Relaxed crystal structures

LiAg4F5 (I4), relaxed in r2SCAN+rVV10:
{"group": "I4", "cell": {"a": 7.387, "c": 4.537}, "sites": [["Li", "2a", 0, 0, 0], ["Ag", "8c", 0.0436, 0.3192, 0.5237], ["F", "2a", 0, 0, 0.5534], ["F", "8c", 0.1405, 0.2254, 0.0295]]}

LiAu4F5 (I4), relaxed in r2SCAN+rVV10:
{"group": "I4", "cell": {"a": 7.457, "c": 4.629}, "sites": [["Li", "2a", 0, 0, 0], ["Au", "8c", 0.0269, 0.3249, 0.5254], ["F", "2a", 0, 0, 0.5595], ["F", "8c", 0.1691, 0.2025, 0.0352]]}

KAg4F5 (I4/m), relaxed in r2SCAN+rVV10:
{"group": "I4/m", "cell": {"a": 7.77, "c": 4.969}, "sites": [["K", "2a", 0, 0, 0], ["Ag", "8h", 0.1801, 0.4245, 0], ["F", "2b", 0, 0, 0.5], ["F", "8h", 0.1474, 0.7122, 0]]}

NaAu4F5 (I4/m), relaxed in r2SCAN+rVV10:
{"group": "I4/m", "cell": {"a": 7.557, "c": 4.941}, "sites": [["Na", "2a", 0, 0, 0], ["Au", "8h", 0.1728, 0.4713, 0], ["F", "2b", 0, 0, 0.5], ["F", "8h", 0.1878, 0.7708, 0]]}
